Relaxed point defects in GeSiO4 (P3121)

Each is one defect in a periodic cell, named by the atoms that it adds and removes. Nearby atoms may have rearranged, and its site needn't be the most stable one. Unless it was free, the lattice is the bulk crystal's, which may come from another functional.

One interstitial Cl atom (ClGe12O48Si12, charge -1), loosely relaxed in r2SCAN:
73
Lattice="9.9033 0 0 4.9517 8.5765 0 0 0 11.058" pbc="T T T"
Ge 6.356 2.241 0.179
Cl 7.938 3.766 0.392
O 10.459 6.964 0.543
O 2.783 2.701 0.594
O 5.482 6.808 0.574
O 7.49 1.257 1.224
O 10.196 1.691 1.242
O 5.109 1.749 1.332
O 12.792 6.029 1.302
O 7.892 6.387 1.427
Si 3.641 2.074 1.814
Si 11.273 6.311 1.791
Si 6.329 6.312 1.866
Si 8.801 1.655 2.062
O 10.61 4.896 2.245
O 3.019 0.669 2.334
O 5.819 4.845 2.35
O 8.844 0.331 3.039
O 8.7 2.934 3.094
O 3.615 3.139 3.054
O 11.246 7.316 3.06
O 6.149 7.263 3.167
Ge 4.743 4.331 3.642
Ge 9.664 4.299 3.599
Ge 2.163 0.033 3.711
Ge 12.28 8.503 3.822
O 6.292 1.289 4.23
O 8.644 5.571 4.244
O 1.157 1.31 4.34
O 3.795 5.665 4.265
O 10.736 3.85 4.926
O 5.691 3.738 4.998
O 8.172 8.053 5.003
O 12.894 7.902 5.36
Si 6.315 2.321 5.479
Si 11.25 2.424 5.496
Si 8.741 6.612 5.492
Si 3.789 6.528 5.638
O 2.911 2.549 5.891
O 7.828 2.602 5.988
O 10.268 6.855 5.976
O 5.294 6.805 6.163
O 5.461 1.703 6.722
O 7.897 6.008 6.744
O 10.436 1.947 6.814
O 12.851 5.763 6.798
Ge 3.816 1.948 7.27
Ge 11.252 6.271 7.314
Ge 8.783 2.09 7.369
Ge 6.314 6.2 7.461
O 3.136 0.453 7.878
O 10.527 4.792 7.873
O 8.251 0.543 7.957
O 5.776 4.657 8.084
O 3.686 3.11 8.561
O 11.287 7.455 8.604
O 8.643 3.246 8.677
O 6.293 7.367 8.773
Si 2.235 0.082 9.182
Si 7.301 0.052 9.184
Si 4.697 4.186 9.232
Si 9.625 4.442 9.171
O 1.236 1.278 9.63
O 8.819 5.788 9.612
O 3.781 5.464 9.652
O 6.379 1.244 9.75
O 13.248 8.087 10.336
O 10.629 3.96 10.354
O 8.162 8.338 10.443
O 5.376 3.612 10.544
Ge 11.113 2.402 10.988
Ge 3.864 6.572 11.001
Ge 8.806 6.825 11.044

One interstitial Cl atom (ClGe12O48Si12, charge +1), loosely relaxed in r2SCAN:
73
Lattice="9.9033 0 0 4.9517 8.5765 0 0 0 11.058" pbc="T T T"
O 2.957 2.573 0.593
O 5.366 6.947 0.562
O 10.39 6.872 0.637
O 7.887 2.384 0.67
Cl 7.909 4.293 0.985
O 10.316 1.625 1.278
O 7.745 6.2 1.27
O 5.316 1.692 1.366
O 12.738 6.002 1.36
Si 8.86 1.759 1.934
Si 3.786 1.973 1.856
Si 11.22 6.216 1.884
Si 6.148 6.394 1.851
O 3.224 0.539 2.35
O 5.614 4.959 2.341
O 8.229 0.351 2.364
O 10.651 4.772 2.35
O 3.724 3.011 3.095
O 11.111 7.235 3.143
O 6.147 7.394 3.098
O 8.802 2.78 3.184
Ge 2.266 0.047 3.734
Ge 9.683 4.218 3.711
Ge 4.7 4.324 3.706
Ge 12.135 8.518 3.738
O 6.236 1.32 4.242
O 8.625 5.519 4.224
O 1.257 1.34 4.316
O 3.683 5.601 4.315
O 5.758 3.786 4.997
O 8.212 8.004 5.027
O 10.677 3.799 5.087
O 13.127 8.054 5.103
Si 6.323 2.349 5.503
Si 8.76 6.547 5.49
Si 11.255 2.365 5.576
Si 3.823 6.621 5.573
O 2.893 2.59 6.013
O 7.843 2.578 6.017
O 10.302 6.745 5.958
O 5.364 6.836 6.027
O 5.475 1.744 6.751
O 10.413 1.768 6.829
O 7.93 5.96 6.757
O 12.91 6.017 6.838
Ge 3.847 1.962 7.342
Ge 11.246 6.203 7.333
Ge 8.771 1.997 7.389
Ge 6.315 6.227 7.372
O 3.199 0.434 7.895
O 8.161 0.462 7.969
O 5.674 4.721 7.99
O 10.672 4.676 7.957
O 3.767 3.056 8.713
O 8.69 3.132 8.741
O 6.3 7.354 8.724
O 11.169 7.363 8.657
Si 2.252 0.049 9.149
Si 4.703 4.279 9.21
Si 9.695 4.324 9.198
Si 12.134 8.558 9.16
O 1.291 1.259 9.637
O 8.814 5.641 9.612
O 6.197 1.182 9.655
O 3.746 5.482 9.72
O 8.162 8.283 10.44
O 5.615 3.794 10.478
O 10.575 3.867 10.491
O 13.008 8.138 10.463
Ge 8.836 6.772 10.945
Ge 6.182 2.242 11.024
Ge 11.25 2.34 11.017
Ge 13.643 6.621 11.049

One interstitial Cl atom (ClGe12O48Si12, charge +3), loosely relaxed in r2SCAN:
73
Lattice="9.9033 0 0 4.9517 8.5765 0 0 0 11.058" pbc="T T T"
Ge 3.783 6.507 0.019
O 5.511 6.639 0.494
O 3.105 2.652 0.581
O 7.951 2.696 0.622
O 10.529 6.83 0.58
Cl 0.541 0.282 1.139
O 5.456 1.787 1.374
O 7.939 5.998 1.367
O 10.195 1.811 1.464
O 12.857 6.084 1.487
Si 3.925 2.026 1.839
Si 6.409 6.155 1.787
Si 11.289 6.266 1.905
Si 8.535 2.115 1.999
O 3.338 0.586 2.321
O 10.698 4.824 2.349
O 7.996 0.678 2.428
O 5.844 4.856 2.505
O 6.195 7.516 2.795
O 3.762 3.043 3.085
O 8.636 3.131 3.207
O 11.092 7.285 3.152
Ge 2.356 0.121 3.687
Ge 9.72 4.411 3.736
Ge 7.065 0.04 3.793
Ge 4.717 4.328 3.771
O 1.262 1.385 4.189
O 3.688 5.648 4.253
O 8.69 5.712 4.272
O 6.04 1.313 4.411
O 5.697 3.822 5.129
O 10.692 3.822 5.066
O 8.091 8.082 5.104
O 13.12 8.111 5.055
Si 11.233 2.365 5.504
Si 13.685 6.665 5.52
Si 6.269 2.386 5.616
Si 8.735 6.656 5.589
O 2.874 2.54 6.019
O 7.822 2.54 6.031
O 5.333 6.857 5.97
O 10.243 6.962 6.097
O 10.42 1.701 6.739
O 7.878 5.972 6.787
O 12.865 6.041 6.775
O 5.476 1.87 6.958
Ge 3.79 1.844 7.322
Ge 8.786 1.897 7.344
Ge 6.226 6.186 7.318
Ge 11.238 6.265 7.364
O 10.58 4.712 7.836
O 3.29 0.289 7.911
O 8.191 0.366 7.944
O 5.475 4.694 7.89
O 8.785 2.993 8.722
O 6.247 7.269 8.713
O 3.592 2.969 8.845
O 11.27 7.29 8.797
Si 9.725 4.24 9.13
Si 4.696 4.251 9.211
Si 7.296 8.407 9.156
Si 12.24 8.521 9.219
O 1.497 1.162 9.642
O 6.342 1.15 9.743
O 3.631 5.318 9.8
O 8.787 5.383 9.767
Ge 2.223 2.669 10.171
O 10.853 3.832 10.264
O 5.684 3.802 10.391
O 8.205 8.033 10.438
O 13.239 8.08 10.453
Ge 6.358 2.32 11.028
Ge 8.911 6.556 11.055

One interstitial Cl atom (ClGe12O48Si12, atomic moments summing to 0.9 μB), relaxed in r2SCAN:
73
Lattice="9.9033 0 0 4.9517 8.5765 0 0 0 11.058" pbc="T T T"
O 3.021 2.476 0.624
O 7.878 2.659 0.566
O 5.473 6.422 0.557
O 10.425 6.877 0.56
Cl 0.74 0.259 0.917
O 7.9 5.965 1.332
O 5.384 1.666 1.377
O 12.769 6.002 1.37
O 10.268 2.434 1.505
Si 11.247 6.312 1.845
Si 3.858 1.891 1.886
Si 8.677 2.227 1.901
Si 6.38 6.046 1.875
O 3.356 0.445 2.424
O 8.25 0.737 2.372
O 5.864 4.619 2.424
O 10.64 4.932 2.408
O 11.201 7.4 3.043
O 3.744 2.947 3.118
O 6.274 7.101 3.115
O 8.476 3.218 3.162
Ge 7.261 0.093 3.672
Ge 4.758 4.227 3.734
Ge 9.654 4.38 3.738
Ge 7.197 8.494 3.677
O 1.203 1.241 4.177
O 3.78 5.598 4.217
O 6.242 1.368 4.288
O 8.678 5.682 4.352
O 10.67 3.714 5.001
O 13.202 8.068 4.992
O 8.124 8.096 5.116
O 5.682 3.768 5.153
Si 1.332 2.259 5.446
Si 3.845 6.62 5.481
Si 6.324 2.342 5.583
Si 8.756 6.692 5.615
O 2.871 2.456 5.927
O 5.358 6.831 6.021
O 7.844 2.571 6.087
O 10.296 6.931 6.056
O 10.411 1.645 6.704
O 12.875 6.003 6.705
O 5.483 1.671 6.794
O 7.932 6.056 6.86
Ge 3.819 1.878 7.288
Ge 11.267 6.237 7.344
Ge 8.825 1.909 7.387
Ge 6.282 6.264 7.402
O 3.278 0.328 7.887
O 10.602 4.71 7.866
O 8.192 0.385 7.97
O 5.698 4.727 7.989
O 3.761 3.037 8.6
O 11.258 7.301 8.736
O 6.209 7.428 8.722
O 8.834 3.003 8.757
Si 2.3 0.026 9.15
Si 4.696 4.223 9.161
Si 9.759 4.267 9.184
Si 12.216 8.511 9.226
O 1.502 1.397 9.505
O 6.31 1.141 9.73
O 3.701 5.411 9.651
O 8.773 5.454 9.697
O 5.569 3.761 10.445
O 10.779 3.893 10.385
O 8.154 8.115 10.418
O 13.16 8.04 10.464
Ge 1.406 2.338 11.023
Ge 3.804 6.477 11.033
Ge 8.804 6.603 11.019
Ge 6.266 2.286 11.052

One interstitial Cl atom (ClGe12O48Si12, charge +2, atomic moments summing to 0.9 μB), loosely relaxed in r2SCAN:
73
Lattice="9.9033 0 0 4.9517 8.5765 0 0 0 11.058" pbc="T T T"
Ge 3.81 6.533 0.039
Ge 8.876 6.56 0.008
O 5.515 6.676 0.544
O 3.099 2.607 0.577
O 7.924 2.682 0.618
O 10.499 6.839 0.582
Cl 0.552 0.392 1.041
O 5.427 1.736 1.39
O 7.921 5.987 1.37
O 10.218 1.931 1.479
O 12.837 6.077 1.472
Si 6.397 6.16 1.849
Si 3.894 1.98 1.856
Si 11.277 6.278 1.898
Si 8.567 2.137 1.985
O 3.306 0.551 2.347
O 8.036 0.693 2.427
O 5.817 4.776 2.414
O 10.685 4.845 2.362
O 6.24 7.338 2.991
O 3.743 3.018 3.089
O 11.104 7.313 3.135
O 8.598 3.159 3.199
Ge 2.306 0.04 3.697
Ge 4.728 4.312 3.723
Ge 9.702 4.411 3.742
Ge 7.099 0.051 3.777
O 1.256 1.349 4.199
O 3.711 5.634 4.236
O 8.683 5.714 4.287
O 6.076 1.318 4.41
O 13.135 8.097 5.045
O 5.696 3.825 5.104
O 10.683 3.8 5.056
O 8.128 8.113 5.124
Si 11.22 2.339 5.494
Si 13.699 6.648 5.503
Si 6.277 2.4 5.608
Si 8.744 6.678 5.59
O 2.853 2.541 6.033
O 5.337 6.855 5.978
O 7.82 2.569 6.053
O 10.264 6.952 6.073
O 10.401 1.688 6.733
O 7.893 5.992 6.798
O 12.872 6.027 6.757
O 5.474 1.888 6.943
Ge 3.79 1.848 7.318
Ge 6.239 6.198 7.321
Ge 11.245 6.257 7.349
Ge 8.781 1.903 7.362
O 10.574 4.71 7.82
O 3.343 0.278 7.911
O 8.155 0.38 7.946
O 5.505 4.703 7.909
O 8.807 2.992 8.743
O 6.254 7.296 8.704
O 3.602 2.989 8.836
O 11.248 7.283 8.775
Si 9.735 4.255 9.131
Si 7.31 8.431 9.14
Si 4.71 4.257 9.223
Si 12.21 8.507 9.221
O 1.526 1.215 9.545
O 6.307 1.131 9.756
O 3.664 5.333 9.818
O 8.791 5.398 9.76
Ge 2.228 2.69 10.166
O 10.875 3.87 10.262
O 5.682 3.776 10.398
O 8.188 8.046 10.44
O 13.208 8.068 10.44
Ge 6.333 2.293 11.055

One interstitial Na atom (Ge12NaO48Si12, charge +1), relaxed in r2SCAN:
73
Lattice="9.9033 0 0 4.9517 8.5765 0 0 0 11.058" pbc="T T T"
Ge 13.717 6.613 0.022
O 7.884 2.171 0.547
O 2.98 2.565 0.57
O 10.466 6.931 0.572
O 5.406 7.014 0.627
Na 7.636 4.293 0.84
O 5.301 1.567 1.329
O 10.34 1.665 1.351
O 12.775 6.009 1.373
O 7.812 6.387 1.367
Si 8.811 1.801 1.85
Si 3.808 1.967 1.835
Si 11.248 6.275 1.85
Si 6.265 6.5 1.892
O 10.585 4.863 2.292
O 5.85 4.967 2.303
O 3.174 0.594 2.394
O 8.346 0.417 2.513
O 8.613 3.079 2.865
O 3.835 3.071 3.016
O 11.138 7.284 3.112
O 6.104 7.423 3.193
Ge 4.825 4.369 3.626
Ge 9.618 4.307 3.653
Ge 2.223 0.1 3.777
Ge 12.161 8.534 3.775
O 6.239 1.337 4.235
O 3.79 5.646 4.214
O 8.57 5.589 4.228
O 1.218 1.405 4.339
O 5.794 3.819 4.979
O 10.578 3.831 5.039
O 8.19 8.068 5.064
O 13.061 7.994 5.175
Si 6.31 2.367 5.491
Si 8.73 6.601 5.501
Si 11.205 2.435 5.59
Si 3.806 6.557 5.561
O 10.285 6.757 5.942
O 7.834 2.561 6.013
O 2.833 2.705 6.051
O 5.312 6.8 6.103
O 5.425 1.776 6.714
O 12.847 5.824 6.734
O 7.932 6.01 6.787
O 10.387 1.831 6.852
Ge 3.812 2.008 7.336
Ge 11.213 6.116 7.283
Ge 8.734 1.979 7.405
Ge 6.312 6.208 7.413
O 3.113 0.481 7.828
O 8.153 0.412 7.927
O 5.765 4.669 8.039
O 10.497 4.682 7.979
O 11.23 7.229 8.634
O 3.854 3.016 8.776
O 8.617 3.077 8.783
O 6.309 7.336 8.763
Si 2.26 0.049 9.135
Si 12.149 8.459 9.118
Si 4.832 4.204 9.282
Si 9.609 4.273 9.266
O 6.136 1.029 9.581
O 1.281 1.22 9.676
O 3.902 5.412 9.815
O 8.656 5.442 9.924
O 8.272 8.296 10.337
O 13.047 8.076 10.412
O 5.802 3.68 10.507
O 10.552 3.817 10.511
Ge 6.23 2.028 10.99
Ge 1.352 2.307 11.048
Ge 8.835 6.819 11.037

One interstitial Na atom (Ge12NaO48Si12, charge -1), loosely relaxed in r2SCAN:
73
Lattice="9.9033 0 0 4.9517 8.5765 0 0 0 11.058" pbc="T T T"
Ge 8.707 6.614 0.081
Ge 6.673 2.652 0.327
O 2.806 2.43 0.627
O 9.452 2.36 0.619
O 5.428 6.761 0.571
O 10.347 6.919 0.602
O 5.22 1.797 1.243
O 12.735 5.998 1.263
O 7.769 6.005 1.418
Si 11.238 6.276 1.805
Si 3.769 1.94 1.889
Si 6.217 6.198 1.879
Si 9.369 1.685 2.111
O 8.208 0.546 2.247
O 0.944 1.063 2.182
O 10.644 4.846 2.287
O 5.662 4.751 2.361
O 3.385 0.487 2.49
O 3.591 3.027 3.099
O 6.095 7.174 3.149
O 11.19 7.292 3.067
O 8.915 2.84 3.185
Ge 1.964 0.138 3.518
Ge 7.212 0.06 3.606
Ge 4.643 4.279 3.708
Ge 9.735 4.304 3.694
O 6.24 1.38 4.211
O 3.634 5.591 4.278
O 8.677 5.573 4.251
O 1.078 1.191 4.65
O 7.952 8.055 4.899
O 10.794 3.861 5.022
O 13.149 8.114 4.965
O 5.645 3.764 5.065
Si 8.645 6.722 5.417
Si 6.289 2.342 5.516
Si 13.634 6.662 5.497
Si 11.236 2.42 5.628
O 2.901 2.621 6.014
O 5.247 6.813 6.021
O 10.154 7.082 5.951
O 7.797 2.605 6.055
O 5.439 1.655 6.729
O 7.872 6.058 6.706
O 12.716 6.16 6.732
O 10.445 2.062 6.998
Ge 3.815 1.928 7.319
Ge 6.246 6.195 7.31
Ge 11.1 6.498 7.312
Ge 8.753 2.079 7.441
O 10.418 4.979 7.831
O 5.679 4.66 7.922
O 3.167 0.452 8.031
O 8.205 0.51 7.966
O 3.835 2.999 8.714
O 6.18 7.319 8.668
O 11.135 7.605 8.685
O 8.697 3.196 8.784
Si 4.75 4.27 9.21
Si 9.727 4.391 9.169
Si 7.082 8.533 9.201
Si 7.255 0.144 9.252
O 3.748 5.507 9.573
O 1.2 1.146 9.745
O 8.724 5.486 9.818
O 6.483 1.405 9.852
O 10.931 3.93 10.153
Na 4.364 1.375 10.262
O 13.154 8.107 10.417
O 5.543 3.877 10.52
O 8.054 8.097 10.451
Ge 11.082 2.383 11.016
Ge 3.816 6.563 10.974

One interstitial Zn atom (Ge12O48Si12Zn, charge +2), loosely relaxed in r2SCAN:
73
Lattice="9.9033 0 0 4.9517 8.5765 0 0 0 11.058" pbc="T T T"
Zn 9.97 0.117 0
Ge 6.291 2.335 0.017
O 7.922 2.591 0.603
O 3.047 2.668 0.632
O 5.286 6.832 0.606
O 10.404 6.823 0.602
O 10.241 1.706 1.185
O 7.747 6.046 1.267
O 5.361 1.722 1.367
O 12.69 5.841 1.396
Si 3.852 1.971 1.893
Si 8.728 2.012 1.879
Si 6.265 6.241 1.855
Si 11.174 6.207 1.893
O 8.246 0.519 2.296
O 3.184 0.555 2.296
O 5.679 4.82 2.322
O 10.557 4.794 2.367
O 6.159 7.347 3.025
O 8.684 2.979 3.147
O 11.176 7.275 3.1
O 3.748 2.974 3.152
Ge 2.232 0.035 3.688
Ge 7.24 0.001 3.672
Ge 4.742 4.293 3.726
Ge 9.633 4.309 3.782
O 1.216 1.347 4.241
O 6.262 1.342 4.209
O 3.745 5.615 4.271
O 8.614 5.618 4.314
O 5.78 3.781 5.042
O 8.173 8.093 5.034
O 13.175 8.081 5.032
O 10.661 3.79 5.093
Si 1.351 2.341 5.527
Si 6.351 2.331 5.497
Si 3.836 6.642 5.527
Si 8.749 6.666 5.556
O 7.873 2.542 6.023
O 2.9 2.554 5.964
O 5.363 6.872 6.027
O 10.291 6.89 6.011
O 5.507 1.688 6.735
O 10.461 1.722 6.81
O 12.895 6.04 6.777
O 7.937 6.091 6.842
Ge 3.866 1.919 7.272
Ge 11.253 6.244 7.325
Ge 8.818 1.943 7.368
Ge 6.288 6.266 7.383
O 3.185 0.433 7.904
O 10.609 4.725 7.9
O 8.241 0.421 8.03
O 5.671 4.732 7.952
O 3.831 2.958 8.69
O 11.243 7.319 8.729
O 8.798 3.026 8.76
O 6.239 7.392 8.763
Si 4.748 4.199 9.161
Si 9.689 4.314 9.161
Si 12.178 8.539 9.198
Si 7.286 8.56 9.176
O 3.677 5.335 9.655
O 8.721 5.5 9.684
O 6.315 1.15 9.782
O 1.312 1.141 9.871
O 10.695 3.969 10.423
O 8.2 8.155 10.445
O 5.666 3.841 10.452
O 13.177 7.991 10.451
Ge 8.789 6.613 11.034
Ge 1.459 2.52 11.056
Ge 3.657 6.328 11.056

One interstitial Zn atom (Ge12O48Si12Zn), loosely relaxed in r2SCAN:
73
Lattice="9.9033 0 0 4.9517 8.5765 0 0 0 11.058" pbc="T T T"
Ge 8.829 6.687 0.041
Ge 11.001 2.195 0.115
O 9.161 2.204 0.395
Ge 6.666 2.764 0.38
O 2.919 2.286 0.47
O 5.399 6.82 0.512
O 10.432 6.996 0.64
O 5.228 1.738 1.212
O 12.768 5.96 1.283
O 7.784 6.211 1.353
Si 6.233 6.34 1.818
Si 11.284 6.289 1.84
O 0.971 1.532 1.898
Si 3.766 1.972 1.865
Si 9.251 1.787 1.971
O 8.359 0.483 2.342
O 10.619 4.879 2.28
O 5.752 4.89 2.374
O 3.395 0.554 2.563
O 8.781 2.936 3.041
O 3.616 3.152 2.967
O 6.073 7.389 3.042
O 11.274 7.283 3.116
Ge 9.659 4.33 3.642
Ge 7.298 0.045 3.669
Ge 2.129 0.092 3.685
Ge 4.674 4.364 3.658
O 6.279 1.372 4.18
O 8.625 5.616 4.214
O 3.684 5.66 4.284
O 1.104 1.273 4.467
O 5.615 3.755 5.013
O 10.646 3.848 5.012
O 7.997 8.023 5.062
O 13.179 8.134 5.078
Si 6.258 2.341 5.481
Si 8.676 6.628 5.493
Si 11.161 2.425 5.584
Si 13.682 6.669 5.558
O 2.813 2.671 6.01
O 10.191 6.927 5.999
O 7.74 2.624 6.072
O 5.305 6.807 6.083
O 5.364 1.641 6.658
O 7.894 5.925 6.743
O 12.78 6.116 6.781
O 10.361 1.926 6.899
Ge 3.753 1.915 7.263
Ge 8.704 2.076 7.442
Ge 6.278 6.121 7.364
Ge 11.154 6.389 7.368
O 3.033 0.446 7.894
O 5.626 4.6 7.941
O 8.106 0.545 8.02
O 10.588 4.852 7.96
O 11.076 7.562 8.686
O 3.859 2.869 8.771
O 8.708 3.203 8.774
O 6.312 7.183 8.771
Si 4.678 4.256 9.218
Si 7.114 8.514 9.177
Si 7.152 0.121 9.27
Si 9.797 4.304 9.269
O 3.687 5.503 9.557
O 1.186 1.023 9.816
O 6.293 1.359 9.878
O 8.823 5.468 9.868
Zn 4.4 1.48 10.345
O 10.914 3.781 10.319
O 8.309 8.214 10.314
O 13.037 8.1 10.448
O 5.415 3.855 10.565
Ge 13.676 6.569 10.962

One interstitial Zn atom (Ge12O48Si12Zn, charge +1, atomic moments summing to 0.8 μB), loosely relaxed in r2SCAN:
73
Lattice="9.9033 0 0 4.9517 8.5765 0 0 0 11.058" pbc="T T T"
Ge 11.133 2.277 0.04
Ge 8.789 6.64 0.038
Ge 6.68 2.59 0.322
O 8.533 2.345 0.403
O 2.969 2.366 0.46
O 5.442 6.859 0.569
O 10.411 6.942 0.598
O 5.197 1.633 1.145
O 12.764 6.001 1.336
O 7.806 6.135 1.382
O 10.593 1.701 1.62
Si 11.253 6.287 1.844
Si 8.995 1.895 1.912
Si 3.77 1.96 1.864
Si 6.261 6.321 1.862
O 10.614 4.871 2.303
O 3.266 0.542 2.45
O 8.293 0.509 2.357
O 5.707 4.882 2.363
O 3.666 3.099 2.995
O 8.695 2.999 3.068
O 11.185 7.307 3.099
O 6.128 7.358 3.103
Ge 2.197 0.043 3.75
Ge 7.236 0.036 3.679
Ge 9.646 4.344 3.671
Ge 4.668 4.367 3.68
O 6.217 1.373 4.169
O 3.65 5.639 4.309
O 8.629 5.642 4.251
O 1.239 1.371 4.356
O 5.627 3.775 5.024
O 10.63 3.851 5.041
O 8.112 8.071 5.111
O 13.135 8.126 5.072
Si 6.25 2.347 5.468
Si 8.73 6.632 5.538
Si 11.197 2.434 5.575
Si 13.684 6.678 5.557
O 7.752 2.604 6.017
O 5.331 6.856 6.011
O 10.253 6.884 6.028
O 2.81 2.727 6.117
O 5.381 1.652 6.669
O 10.363 1.833 6.828
O 7.91 5.978 6.786
O 12.854 6.147 6.846
Ge 3.795 1.943 7.318
Ge 6.262 6.167 7.323
Ge 8.716 2.047 7.372
Ge 11.211 6.366 7.403
O 5.573 4.648 7.854
O 3.066 0.477 7.957
O 8.113 0.539 8
O 10.654 4.825 8.008
O 8.701 3.186 8.7
O 6.232 7.238 8.734
O 11.103 7.547 8.718
O 4.06 2.792 8.891
Si 4.87 4.217 9.25
Si 9.714 4.326 9.229
Si 7.069 8.529 9.172
Si 7.227 0.069 9.269
O 1.161 1.097 9.78
O 3.789 5.315 9.757
O 8.748 5.517 9.772
O 6.373 1.297 9.954
Zn 4.424 1.262 10.325
O 10.706 3.832 10.429
O 5.937 3.934 10.411
O 13.148 8.042 10.403
O 8.218 8.191 10.359
Ge 3.829 6.532 11.03

One interstitial Al atom (AlGe12O48Si12, charge +3), loosely relaxed in r2SCAN:
73
Lattice="9.9033 0 0 4.9517 8.5765 0 0 0 11.058" pbc="T T T"
Ge 11.182 2.604 0.037
Ge 8.761 6.375 0.019
O 7.928 2.492 0.638
O 2.887 2.928 0.595
O 10.329 6.756 0.638
O 5.437 6.949 0.584
Al 1.468 0.005 0.912
O 5.225 1.823 1.246
O 10.304 1.567 1.293
O 7.734 5.653 1.256
O 12.774 6.021 1.31
Si 3.753 2.179 1.76
Si 6.273 6.065 1.783
Si 8.728 1.865 1.891
Si 11.253 6.184 1.867
O 2.891 0.764 2.041
O 10.743 4.705 2.32
O 8.227 0.414 2.367
O 5.556 4.839 2.444
O 6.39 7.531 2.6
O 8.79 2.896 3.113
O 11.135 7.219 3.104
O 3.668 2.944 3.171
Ge 2.36 0.082 3.675
Ge 9.78 4.203 3.72
Ge 12.131 8.518 3.722
Ge 4.616 4.26 3.834
O 6.181 1.291 4.216
O 8.756 5.519 4.254
O 3.624 5.595 4.329
O 1.254 1.207 4.36
O 8.447 8.049 4.804
O 5.686 3.728 5.097
O 10.789 3.698 5.058
O 13.143 8.067 5.077
Si 6.311 2.28 5.505
Si 8.909 6.604 5.452
Si 1.398 2.267 5.619
Si 13.723 6.638 5.571
O 7.866 2.506 5.918
O 5.403 6.824 5.911
O 10.42 6.836 5.971
O 2.942 2.378 6.088
O 7.999 6.187 6.726
O 5.542 1.652 6.8
O 10.441 1.716 6.88
O 12.972 6.053 6.881
Ge 8.749 1.914 7.305
Ge 6.353 6.303 7.293
Ge 11.309 6.262 7.378
Ge 3.958 1.954 7.455
O 8.146 0.412 7.948
O 10.63 4.723 7.889
O 5.809 4.79 7.963
O 3.388 0.511 8.304
O 8.66 3.083 8.627
O 6.246 7.484 8.618
O 3.882 3.151 8.727
O 11.214 7.346 8.764
Si 9.579 4.329 9.038
Si 7.191 0.029 9.196
Si 4.847 4.366 9.195
Si 7.247 8.524 9.297
O 8.664 5.586 9.531
O 6.237 1.25 9.686
O 3.855 5.563 9.667
O 1.381 1.003 10.235
O 10.417 3.961 10.421
O 5.762 3.953 10.489
O 13.1 8.223 10.479
O 7.833 7.901 10.767
Ge 6.311 2.376 11.023
Ge 13.642 6.658 10.999

One interstitial Al atom (AlGe12O48Si12, charge +1), loosely relaxed in r2SCAN:
73
Lattice="9.9033 0 0 4.9517 8.5765 0 0 0 11.058" pbc="T T T"
Ge 8.607 6.626 0.042
Ge 6.354 2.29 0.061
Al 1.789 0.99 0.519
O 7.978 2.424 0.646
O 10.234 6.878 0.611
O 2.818 2.456 0.719
O 5.385 6.91 0.726
O 12.613 5.907 1.136
O 10.295 1.28 1.421
O 5.302 1.706 1.364
O 7.719 5.963 1.393
Si 11.14 6.198 1.798
Si 8.837 1.731 1.852
Si 3.82 1.978 1.914
Si 6.205 6.177 1.93
O 2.988 0.541 2.198
O 8.089 0.359 2.318
O 10.635 4.745 2.288
O 5.589 4.751 2.361
O 8.803 2.777 3.107
O 11.103 7.175 3.088
O 3.723 2.88 3.233
O 6.173 7.179 3.207
Ge 9.726 4.145 3.667
Ge 7.172 8.509 3.724
Ge 12.098 8.476 3.707
Ge 4.702 4.231 3.789
O 6.177 1.256 4.244
O 8.697 5.43 4.284
O 3.658 5.514 4.329
O 1.269 1.182 4.454
O 8.407 8.009 4.846
O 10.78 3.71 5.013
O 5.773 3.725 5.073
O 13.079 7.976 5.076
Si 8.864 6.559 5.434
Si 6.381 2.275 5.488
Si 1.413 2.309 5.62
Si 13.683 6.558 5.574
O 7.933 2.467 5.901
O 5.332 6.777 5.988
O 10.387 6.753 5.951
O 2.957 2.51 6.087
O 7.99 6.152 6.736
O 5.602 1.676 6.787
O 10.474 1.837 6.934
O 12.893 5.956 6.864
Ge 6.363 6.318 7.324
Ge 3.997 1.961 7.386
Ge 8.78 2.014 7.372
Ge 11.244 6.231 7.389
O 8.191 0.494 7.996
O 5.953 4.77 8.01
O 3.381 0.472 8.088
O 10.55 4.78 8.094
O 8.488 3.238 8.598
O 6.214 7.558 8.57
O 4.032 3.146 8.677
O 11.214 7.406 8.691
Si 2.214 0.139 9.142
Si 7.212 0.038 9.203
Si 4.988 4.349 9.227
Si 9.411 4.409 9.222
O 8.482 5.71 9.61
O 6.223 1.211 9.737
O 4.056 5.61 9.663
O 1.452 1.383 9.835
Ge 11.961 3.684 10.307
O 13.09 8.172 10.468
O 5.777 3.855 10.557
O 10.165 3.939 10.573
O 7.793 8.192 10.662
Ge 13.719 6.665 11.049
